Relaxed structures from a DFT study of Sb on Si's site at the 30° Shockley partial in Si (Fd-3m)

They can include metastable forms and reference structures, such as a clean host or a free molecule. Learned potentials proposed many of the starting structures, and made any amorphous part.

The defect in the dipole's cell (SbSi575, charge +1), relaxed in r2SCAN:
576
Lattice="20.5541 -18.8822 0.9265 19.5229 18.8822 -0.7957 0 0 15.3992" pbc="T T T"
Si 11.994 9.027 -0.317
Si 27.565 9.829 -0.265
Si 16.5 5.886 -0.151
Si 25.379 6.674 -0.174
Si 25.361 9.023 -0.184
Si 14.235 9.802 -0.2
Si 14.265 12.167 -0.175
Si 16.55 3.531 -0.085
Si 23.221 3.532 -0.07
Si 23.17 5.884 -0.125
Si 18.725 6.666 -0.123
Si 18.708 9.022 -0.138
Si 20.931 9.806 -0.134
Si 20.941 12.162 -0.105
Si 16.505 12.947 -0.114
Si 23.16 12.949 -0.132
Si 23.195 15.305 -0.066
Si 21.015 2.74 -0.046
Si 16.567 15.306 -0.038
Si 18.808 16.104 -0.016
Si 12.379 -0.411 0.14
Si 18.91 -0.399 0.082
Si 14.55 0.389 0.067
Si 21.114 0.386 0.062
Si 12.422 -2.778 0.266
Si 25.75 -2.753 0.259
Si 28.085 -6.666 0.406
Si 10.288 -6.033 0.435
Si 10.284 -3.725 0.436
Si 30.322 -5.847 0.508
Si 30.329 -3.457 0.461
Si 8.048 -6.723 0.555
Si 5.878 -2.772 0.67
Si 32.601 -2.724 0.83
Si 5.954 -0.391 0.848
Si 3.789 0.41 0.94
Si 39.568 -0.411 1.07
Si 37.382 0.398 1.128
Si 4.066 2.764 1.163
Si 6.334 3.529 1.243
Si 32.821 -0.383 1.283
Si 6.377 5.893 1.319
Si 33.12 3.614 1.437
Si 33.137 5.953 1.481
Si 8.626 6.646 1.519
Si 28.692 6.735 1.62
Si 28.685 9.07 1.636
Si 10.876 9.836 1.58
Si 9.186 -0.624 1.716
Si 10.95 2.694 1.68
Si 30.913 2.878 1.665
Si 13.136 5.878 1.68
Si 26.5 5.903 1.741
Si 15.36 9.025 1.738
Si 13.173 3.515 1.762
Si 26.539 3.55 1.798
Si 19.841 5.88 1.811
Si 15.368 6.664 1.759
Si 22.058 6.664 1.801
Si 22.038 9.017 1.788
Si 17.591 9.806 1.784
Si 24.253 9.801 1.751
Si 24.254 12.149 1.775
Si 17.611 12.165 1.813
Si 19.84 12.951 1.829
Si 17.678 2.743 1.863
Si 24.342 2.746 1.856
Si 19.894 3.526 1.868
Si 19.892 15.308 1.901
Si 22.116 16.106 1.884
Si 15.594 -0.4 2.042
Si 22.258 -0.403 1.982
Si 28.829 -0.383 1.962
Si 11.246 0.368 2.037
Si 17.799 0.391 2.004
Si 24.458 0.392 1.953
Si 17.972 -16.115 2.097
Si 20.196 -15.318 2.078
Si 20.174 -3.537 2.114
Si 15.724 -2.753 2.128
Si 22.391 -2.755 2.121
Si 20.243 -12.961 2.151
Si 15.825 -12.154 2.205
Si 22.472 -12.178 2.168
Si 15.823 -9.805 2.23
Si 22.487 -9.819 2.197
Si 18.039 -9.025 2.193
Si 24.719 -9.042 2.245
Si 18.014 -6.672 2.18
Si 24.706 -6.681 2.223
Si 13.571 -5.903 2.243
Si 20.231 -5.891 2.17
Si 13.526 -3.55 2.192
Si 26.897 -3.532 2.224
Si 26.938 -5.895 2.303
Si 9.17 -2.883 2.327
Si 29.121 -2.711 2.309
Si 30.89 0.615 2.261
Si 29.201 -9.854 2.403
Si 11.387 -9.059 2.35
Si 11.375 -6.722 2.372
Si 31.452 -6.665 2.466
Si 6.942 -5.954 2.499
Si 6.961 -3.616 2.545
Si 33.701 -5.911 2.662
Si 33.749 -3.546 2.738
Si 7.258 0.366 2.696
Si 36.017 -2.776 2.816
Si 2.725 -0.408 2.86
Si 0.537 0.399 2.913
Si 36.296 -0.422 3.036
Si 34.131 0.383 3.126
Si 7.478 2.706 3.151
Si 34.204 2.764 3.309
Si 32.028 6.721 3.425
Si 9.748 3.432 3.537
Si 29.789 3.723 3.549
Si 9.753 5.823 3.478
Si 29.788 6.032 3.546
Si 11.994 9.027 3.533
Si 11.988 6.646 3.578
Si 14.232 9.809 3.65
Si 27.578 9.82 3.587
Si 14.316 2.736 3.728
Si 27.652 2.771 3.718
Si 16.495 5.881 3.7
Si 23.179 5.884 3.724
Si 18.72 6.664 3.728
Si 25.388 6.678 3.674
Si 18.707 9.021 3.711
Si 25.366 9.028 3.666
Si 20.931 9.806 3.715
Si 14.256 12.178 3.673
Si 20.947 12.163 3.743
Si 16.498 12.951 3.74
Si 23.169 12.951 3.716
Si 27.691 0.404 3.85
Si 21.022 2.742 3.802
Si 16.543 3.524 3.767
Si 23.229 3.531 3.778
Si 16.553 15.31 3.815
Si 23.218 15.308 3.779
Si 18.792 16.105 3.838
Si 18.949 -0.397 3.921
Si 25.519 -0.401 3.916
Si 14.437 0.386 3.949
Si 21.15 0.389 3.902
Si 21.28 -16.115 3.996
Si 16.888 -15.312 4.044
Si 23.521 -15.321 4.021
Si 19.054 -2.75 4.028
Si 12.225 -0.428 4.047
Si 16.92 -12.956 4.111
Si 23.577 -12.962 4.096
Si 19.14 -12.171 4.085
Si 19.146 -9.814 4.114
Si 21.37 -9.034 4.119
Si 21.349 -6.677 4.104
Si 16.902 -5.891 4.106
Si 23.574 -5.9 4.133
Si 16.846 -3.539 4.053
Si 23.521 -3.544 4.067
Si 12.415 -2.773 4.123
Si 25.74 -2.748 4.109
Si 25.819 -12.188 4.161
Si 12.509 -9.83 4.245
Si 25.844 -9.821 4.183
Si 14.714 -9.026 4.164
Si 14.692 -6.677 4.156
Si 28.084 -9.043 4.3
Si 28.092 -6.663 4.253
Si 10.244 -5.912 4.293
Si 10.225 -3.551 4.3
Si 30.346 -3.457 4.292
Si 8.044 -6.718 4.408
Si 30.33 -5.845 4.351
Si 5.92 -2.791 4.513
Si 6.137 -0.429 4.636
Si 32.63 -2.738 4.657
Si 3.931 0.392 4.744
Si 30.936 0.612 4.721
Si 32.988 -0.407 5.02
Si 39.501 -0.41 4.954
Si 37.31 0.397 5.015
Si 4.086 2.756 5.002
Si 6.348 3.52 5.077
Si 6.386 5.887 5.16
Si 33.136 3.617 5.252
Si 33.143 5.954 5.324
Si 30.936 2.867 5.372
Si 8.632 6.645 5.364
Si 10.875 9.839 5.43
Si 10.922 2.68 5.545
Si 13.127 5.868 5.534
Si 28.692 6.732 5.503
Si 28.686 9.067 5.504
Si 13.158 3.5 5.616
Si 26.536 3.55 5.639
Si 26.497 5.903 5.595
Si 15.361 6.657 5.608
Si 22.059 6.665 5.647
Si 15.358 9.02 5.583
Si 22.037 9.017 5.636
Si 17.59 9.802 5.632
Si 24.251 9.799 5.601
Si 24.25 12.147 5.63
Si 28.987 -0.361 5.695
Si 17.682 2.744 5.709
Si 24.34 2.746 5.711
Si 19.897 3.528 5.716
Si 19.843 5.881 5.658
Si 17.614 12.161 5.658
Si 19.843 12.95 5.675
Si 19.899 15.307 5.742
Si 22.126 16.107 5.723
Si 15.628 -0.401 5.846
Si 17.822 0.392 5.825
Si 24.434 0.392 5.832
Si 20.187 -15.317 5.934
Si 22.239 -0.404 5.856
Si 17.96 -16.116 5.953
Si 20.238 -12.96 6.003
Si 15.829 -12.152 6.049
Si 22.468 -12.173 6.02
Si 22.487 -9.814 6.047
Si 18.04 -9.024 6.044
Si 18.013 -6.672 6.033
Si 20.23 -5.891 6.022
Si 13.532 -3.555 6.041
Si 20.172 -3.538 5.966
Si 15.729 -2.754 5.97
Si 22.387 -2.756 5.972
Si 11.089 0.349 5.987
Si 15.824 -9.803 6.079
Si 24.721 -9.035 6.096
Si 24.714 -6.672 6.072
Si 13.575 -5.907 6.085
Si 26.949 -5.882 6.147
Si 26.916 -3.514 6.065
Si 29.152 -2.693 6.136
Si 11.388 -9.064 6.173
Si 11.379 -6.728 6.172
Si 29.202 -9.855 6.251
Si 31.448 -6.661 6.317
Si 9.144 -2.872 6.306
Si 6.935 -5.955 6.355
Si 6.943 -3.619 6.425
Si 33.694 -5.905 6.518
Si 33.739 -3.538 6.596
Si 36.001 -2.77 6.674
Si 2.785 -0.406 6.654
Si 0.594 0.399 6.716
Si 7.093 0.395 6.651
Si 36.173 -0.406 6.925
Si 9.142 -0.62 6.962
Si 33.971 0.422 7.02
Si 7.449 2.724 7.021
Si 34.167 2.784 7.158
Si 9.746 5.829 7.331
Si 32.031 6.722 7.269
Si 9.733 3.441 7.393
Si 29.84 3.564 7.364
Si 29.828 5.922 7.381
Si 11.984 6.648 7.429
Si 11.993 9.028 7.381
Si 27.564 9.831 7.433
Si 16.499 5.887 7.549
Si 25.379 6.672 7.524
Si 25.361 9.022 7.516
Si 14.235 9.803 7.496
Si 14.264 12.169 7.514
Si 27.831 0.42 7.623
Si 14.33 2.736 7.574
Si 27.657 2.768 7.557
Si 16.549 3.531 7.615
Si 23.223 3.532 7.627
Si 23.17 5.884 7.575
Si 18.724 6.666 7.577
Si 18.707 9.023 7.562
Si 20.93 9.806 7.566
Si 20.941 12.162 7.595
Si 16.505 12.948 7.583
Si 23.159 12.949 7.569
Si 23.195 15.305 7.634
Si 25.622 -0.399 7.727
Si 21.016 2.74 7.653
Si 16.567 15.307 7.654
Si 18.808 16.104 7.681
Si 21.293 -16.116 7.838
Si 12.378 -0.41 7.84
Si 18.908 -0.399 7.78
Si 14.55 0.389 7.768
Si 21.111 0.386 7.759
Si 16.869 -15.315 7.897
Si 23.533 -15.323 7.861
Si 23.583 -12.964 7.939
Si 19.135 -12.172 7.936
Si 16.838 -3.537 7.904
Si 23.528 -3.538 7.914
Si 19.046 -2.751 7.879
Si 16.912 -12.957 7.961
Si 25.825 -12.194 8.005
Si 19.146 -9.815 7.964
Si 25.845 -9.825 8.03
Si 14.708 -9.03 8.014
Si 21.371 -9.032 7.969
Si 14.682 -6.681 8.008
Si 21.354 -6.675 7.953
Si 16.893 -5.89 7.957
Si 23.58 -5.895 7.98
Si 12.422 -2.777 7.965
Si 25.754 -2.748 7.951
Si 12.494 -9.814 8.094
Si 28.084 -9.043 8.148
Si 28.088 -6.662 8.102
Si 10.288 -6.033 8.135
Si 10.284 -3.725 8.136
Si 30.33 -3.45 8.141
Si 30.324 -5.842 8.203
Si 8.047 -6.721 8.255
Si 5.878 -2.771 8.371
Si 32.605 -2.736 8.522
Si 5.954 -0.391 8.549
Si 3.79 0.41 8.64
Si 39.567 -0.411 8.762
Si 37.381 0.399 8.805
Si 32.852 -0.395 8.948
Si 4.066 2.764 8.862
Si 6.334 3.53 8.943
Si 6.377 5.894 9.018
Si 33.127 3.618 9.124
Si 33.138 5.956 9.176
Si 8.627 6.646 9.218
Si 30.911 2.911 9.332
Si 28.694 6.731 9.301
Si 28.686 9.067 9.329
Si 10.876 9.837 9.279
Si 9.186 -0.624 9.417
Si 10.95 2.694 9.38
Si 13.136 5.878 9.38
Si 26.502 5.9 9.438
Si 15.359 9.027 9.436
Si 24.253 9.801 9.45
Si 13.173 3.516 9.461
Si 26.543 3.546 9.486
Si 19.841 5.88 9.511
Si 15.367 6.665 9.458
Si 22.058 6.664 9.5
Si 22.037 9.017 9.487
Si 17.59 9.807 9.483
Si 24.254 12.149 9.475
Si 17.61 12.166 9.512
Si 19.839 12.952 9.529
Si 28.809 -0.393 9.628
Si 24.461 0.391 9.63
Si 17.678 2.743 9.562
Si 24.345 2.745 9.552
Si 19.894 3.526 9.567
Si 19.891 15.308 9.6
Si 22.115 16.107 9.583
Si 15.594 -0.4 9.741
Si 22.26 -0.403 9.674
Si 11.246 0.368 9.737
Si 17.799 0.391 9.703
Si 17.97 -16.115 9.792
Si 20.195 -15.318 9.777
Si 20.243 -12.961 9.849
Si 20.174 -3.537 9.812
Si 15.724 -2.753 9.828
Si 22.391 -2.755 9.816
Si 30.882 0.62 9.773
Si 15.827 -12.152 9.902
Si 22.472 -12.178 9.867
Si 15.823 -9.804 9.928
Si 22.487 -9.819 9.896
Si 18.039 -9.024 9.891
Si 24.72 -9.041 9.943
Si 18.014 -6.672 9.879
Si 24.707 -6.68 9.922
Si 13.571 -5.903 9.942
Si 20.232 -5.891 9.869
Si 13.526 -3.551 9.892
Si 26.897 -3.531 9.918
Si 11.388 -9.061 10.047
Si 26.94 -5.894 10
Si 9.17 -2.883 10.027
Si 29.126 -2.714 9.997
Si 29.201 -9.854 10.102
Si 11.375 -6.723 10.07
Si 31.452 -6.662 10.162
Si 6.942 -5.954 10.199
Si 6.961 -3.616 10.246
Si 33.705 -5.922 10.357
Si 33.76 -3.561 10.425
Si 7.258 0.366 10.397
Si 36.023 -2.779 10.513
Si 2.721 -0.407 10.559
Si 0.532 0.399 10.609
Si 36.316 -0.423 10.72
Si 34.157 0.392 10.794
Si 7.478 2.706 10.851
Si 34.203 2.772 11.003
Si 32.031 6.722 11.121
Si 9.748 3.433 11.236
Si 29.773 3.738 11.222
Si 9.753 5.824 11.177
Si 29.784 6.047 11.235
Si 11.994 9.028 11.233
Si 11.988 6.647 11.278
Si 14.233 9.808 11.35
Si 27.58 9.815 11.284
Si 14.317 2.736 11.428
Si 27.642 2.773 11.42
Si 16.494 5.882 11.399
Si 23.18 5.883 11.423
Si 18.72 6.664 11.427
Si 25.389 6.677 11.371
Si 18.707 9.021 11.41
Si 25.367 9.027 11.364
Si 20.93 9.807 11.415
Si 14.257 12.176 11.375
Si 20.947 12.164 11.442
Si 16.498 12.95 11.44
Si 23.168 12.951 11.416
Si 27.66 0.401 11.519
Si 21.023 2.741 11.501
Si 16.542 3.525 11.467
Si 23.23 3.53 11.475
Si 16.554 15.31 11.517
Si 23.217 15.309 11.479
Si 18.793 16.105 11.539
Si 18.951 -0.397 11.619
Si 25.494 -0.408 11.603
Si 14.437 0.386 11.648
Si 21.155 0.389 11.598
Si 21.279 -16.115 11.695
Si 16.891 -15.311 11.743
Si 23.521 -15.321 11.721
Si 19.055 -2.75 11.727
Si 12.225 -0.428 11.746
Si 16.921 -12.953 11.809
Si 23.577 -12.962 11.795
Si 19.141 -12.171 11.783
Si 19.145 -9.814 11.813
Si 21.369 -9.035 11.817
Si 21.347 -6.678 11.803
Si 16.903 -5.891 11.805
Si 23.573 -5.902 11.831
Si 16.847 -3.539 11.752
Si 23.516 -3.547 11.765
Si 12.415 -2.774 11.822
Si 25.736 -2.754 11.804
Si 25.82 -12.188 11.86
Si 12.509 -9.828 11.943
Si 25.844 -9.821 11.882
Si 14.715 -9.025 11.863
Si 14.692 -6.677 11.855
Si 28.085 -9.043 11.999
Si 28.092 -6.662 11.952
Si 10.245 -5.913 11.992
Si 10.225 -3.552 11.999
Si 30.344 -3.452 11.989
Si 8.045 -6.721 12.107
Si 30.334 -5.845 12.052
Si 5.919 -2.791 12.213
Si 6.134 -0.429 12.335
Si 32.652 -2.787 12.36
Si 3.927 0.392 12.444
Sb 30.943 0.592 12.446
Si 33.187 -0.497 12.732
Si 39.498 -0.409 12.653
Si 37.306 0.397 12.717
Si 4.085 2.756 12.701
Si 6.348 3.519 12.776
Si 6.386 5.887 12.86
Si 33.17 3.643 12.96
Si 33.153 5.978 13.026
Si 30.933 3.053 13.108
Si 8.631 6.644 13.063
Si 10.875 9.838 13.13
Si 10.922 2.68 13.245
Si 13.127 5.868 13.233
Si 28.692 6.729 13.206
Si 28.687 9.066 13.204
Si 13.158 3.5 13.316
Si 26.53 3.553 13.341
Si 26.496 5.906 13.295
Si 15.361 6.658 13.308
Si 22.06 6.664 13.346
Si 15.357 9.02 13.285
Si 22.037 9.016 13.335
Si 17.59 9.802 13.332
Si 24.252 9.798 13.3
Si 24.25 12.146 13.329
Si 28.794 -0.443 13.441
Si 17.682 2.744 13.408
Si 24.336 2.746 13.411
Si 19.898 3.527 13.415
Si 19.844 5.881 13.357
Si 17.614 12.161 13.359
Si 19.843 12.95 13.375
Si 19.898 15.307 13.443
Si 22.125 16.107 13.423
Si 15.63 -0.401 13.546
Si 17.825 0.392 13.524
Si 24.433 0.393 13.534
Si 20.187 -15.318 13.634
Si 22.239 -0.404 13.555
Si 17.959 -16.116 13.654
Si 20.237 -12.961 13.703
Si 22.466 -12.176 13.72
Si 15.84 -12.14 13.75
Si 22.484 -9.817 13.747
Si 18.043 -9.02 13.743
Si 18.014 -6.669 13.733
Si 20.231 -5.89 13.722
Si 13.533 -3.555 13.74
Si 20.172 -3.537 13.665
Si 15.73 -2.754 13.669
Si 22.388 -2.755 13.672
Si 11.089 0.349 13.686
Si 15.828 -9.795 13.78
Si 24.718 -9.041 13.795
Si 24.705 -6.68 13.771
Si 13.576 -5.907 13.785
Si 26.94 -5.899 13.848
Si 26.893 -3.535 13.767
Si 11.388 -9.064 13.873
Si 11.379 -6.728 13.871
Si 29.136 -2.746 13.851
Si 29.202 -9.855 13.951
Si 31.448 -6.661 14.02
Si 9.144 -2.873 14.005
Si 6.936 -5.957 14.054
Si 6.943 -3.62 14.124
Si 33.697 -5.917 14.225
Si 33.745 -3.553 14.317
Si 7.092 0.395 14.35
Si 36.005 -2.772 14.38
Si 2.782 -0.405 14.354
Si 0.589 0.399 14.419
Si 36.188 -0.408 14.643
Si 9.142 -0.621 14.66
Si 7.449 2.724 14.721
Si 33.99 0.421 14.771
Si 34.17 2.788 14.873
Si 9.746 5.829 15.031
Si 32.032 6.726 14.977
Si 9.733 3.441 15.092
Si 29.825 3.584 15.127
Si 29.824 5.94 15.098
Si 11.984 6.647 15.129
Si 14.33 2.736 15.274
Si 27.643 2.775 15.262
Si 25.598 -0.403 15.445
Si 27.798 0.429 15.39
Si 21.292 -16.116 15.538
Si 16.873 -15.314 15.599
Si 23.532 -15.324 15.561
Si 23.582 -12.965 15.639
Si 19.136 -12.172 15.637
Si 16.839 -3.536 15.604
Si 23.524 -3.54 15.615
Si 19.047 -2.751 15.579
Si 16.913 -12.955 15.664
Si 25.825 -12.196 15.705
Si 19.146 -9.815 15.664
Si 25.844 -9.827 15.73
Si 14.709 -9.028 15.716
Si 21.37 -9.033 15.669
Si 14.682 -6.679 15.708
Si 21.352 -6.676 15.653
Si 16.893 -5.89 15.657
Si 23.578 -5.897 15.681
Si 12.495 -9.81 15.795
Si 28.083 -9.046 15.849
